Relaxed crystal structures

O2F2 (C2), relaxed in HSEsol:
{"group": "C2", "cell": {"a": 9.204, "b": 4.179, "c": 4.533, "beta": 112.07}, "sites": [["O", "4c", 0.0654, 0, -0.0031], ["F", "4c", 0.1611, 0.2436, 0.2241]]}

(NO)(BF4) (P212121), relaxed in r2SCAN+rVV10:
{"group": "P2_12_12_1", "cell": {"a": 8.258, "b": 5.601, "c": 6.808}, "sites": [["N", "4a", 0.1679, 0.3661, 0.5008], ["O", "4a", 0.1807, 0.2127, 0.4078], ["B", "4a", 0.0807, 0.2603, 0.935], ["F", "4a", 0.2278, 0.2666, 0.8286], ["F", "4a", 0.9511, 0.266, 0.8058], ["F", "4a", 0.0785, 0.0518, 0.0499], ["F", "4a", 0.0769, 0.4598, 0.0606]]}

(NOF2)(BF4) (C2), relaxed in r2SCAN+rVV10:
{"group": "C2", "cell": {"a": 5.385, "b": 8.121, "c": 4.82, "beta": 101.98}, "sites": [["B", "2a", 0, 0, 0], ["N", "2b", 0, 0.4424, 0.5], ["O", "2b", 0, 0.5813, 0.5], ["F", "4c", 0.0769, 0.3471, 0.3142], ["F", "4c", 0.0791, 0.9005, 0.2407], ["F", "4c", 0.2045, 0.0979, 0.9654]]}

(NO)F·3HF (R3), relaxed in r2SCAN+rVV10:
{"group": "R3", "cell": {"a": 6.702, "c": 8.89}, "sites": [["N", "3a", 0, 0, 0], ["H", "9b", 0.0006, 0.2009, 0.6217], ["O", "3a", 0, 0, 0.121], ["F", "3a", 0, 0, 0.6536], ["F", "9b", 0.0027, 0.3464, 0.5963]]}
